Relaxed surfaces of Ag2CdGeSe4 (I-42m)

Miller indices refer to the conventional cell with roughly a = 5.8 Å, c = 12.2 Å. A slab's termination, or an adsorbate's site, needn't be the most stable one. Unless it was free, the lattice is the bulk crystal's, which may come from another functional.

A (001) slab (6 Ag, 3 Cd, 3 Ge and 12 Se atoms), relaxed in r2SCAN+rVV10:
24
Lattice="5.8587 0 0 0 5.8587 0 0 0 32.5731" pbc="T T F"
Ag 0 2.929 8.473
Se 3.987 1.383 8.754
Se 1.872 4.475 8.754
Cd 0 0 10.162
Ge 2.929 2.929 10.248
Se 1.502 1.661 11.677
Se 4.357 4.198 11.677
Ag 2.929 0 13.076
Ag 0 2.929 13.441
Se 4.464 1.282 14.845
Se 1.395 4.577 14.845
Ge 0 0 16.287
Cd 2.929 2.929 16.287
Se 1.395 1.282 17.728
Se 4.464 4.577 17.728
Ag 0 2.929 19.132
Ag 2.929 0 19.498
Se 4.357 1.661 20.896
Se 1.502 4.198 20.896
Ge 2.929 2.929 22.325
Cd 0 0 22.411
Se 1.872 1.383 23.819
Se 3.987 4.475 23.819
Ag 0 2.929 24.1

A (001) slab (6 Ag, 3 Cd, 3 Ge and 12 Se atoms), relaxed in r2SCAN+rVV10 with the first 12 atoms held:
24
Lattice="5.8587 0 0 0 5.8587 0 0 0 30.984" pbc="T T F"
Ag 2.929 0 11.669
Ag 0 2.929 11.669
Se 4.519 1.339 13.258
Se 1.339 4.519 13.258
Ge 0 0 14.698
Cd 2.929 2.929 14.698
Se 1.339 1.339 16.137
Se 4.519 4.519 16.137
Ag 2.929 0 17.726
Ag 0 2.929 17.726
Se 4.269 1.59 19.315
Se 1.59 4.269 19.315
Se 4.24 1.619 7.238
Se 1.619 4.24 7.238
Cd 0 0 8.56
Ge 2.929 2.929 8.655
Se 1.577 1.577 10.138
Se 4.282 4.282 10.138
Cd 0 0 20.674
Ge 2.929 2.929 20.808
Se 1.504 1.504 22.315
Se 4.355 4.355 22.315
Ag 2.929 0 23.635
Ag 0 2.929 23.635

A (105) slab (10 Ag, 5 Cd, 5 Ge and 20 Se atoms), relaxed in r2SCAN+rVV10 with the first 16 atoms held:
40
Lattice="5.8587 0 0 -2.9293 15.8499 0 0 0 26.9741" pbc="T T F"
Se 1.59 10.963 11.419
Ag 0 6.18 11.678
Se 1.339 1.628 11.841
Ge 2.929 12.751 12.238
Se 4.269 8.025 12.635
Ag 2.929 3.473 12.798
Se 1.59 14.539 13.057
Cd 0 10.044 13.358
Se 1.59 5.549 13.658
Ag 0 0.766 13.917
Se -1.59 12.064 14.08
Ge 2.929 7.337 14.477
Se 4.269 2.611 14.874
Ag 0 13.909 15.037
Se 1.59 9.125 15.296
Cd 0 4.63 15.597
Se 0.861 3.163 8.103
Ag 2.77 1.668 8.369
Se 4.61 0.288 9.19
Se 0.898 7.136 9.334
Cd 2.233 4.996 9.548
Ge -0.154 2.234 10.038
Se -2.049 13.719 10.236
Ag -0.121 12.285 10.356
Se 4.43 4.11 10.815
Ag 2.375 8.179 10.988
Cd -0.062 15.387 11.097
Se 1.548 0.126 15.873
Ag 3.259 10.917 16.286
Se 4.092 6.537 16.374
Ge 2.881 1.932 16.697
Ag -0.51 8.74 16.743
Se 1.435 12.864 16.976
Se 1.813 3.909 17.496
Cd 2.749 15.137 17.776
Ag -0.058 2.578 18.338
Ge -0.452 12.531 18.286
Se -1.306 10.421 18.489
Se 3.912 1.053 18.673
Se -1.392 14.125 19.569
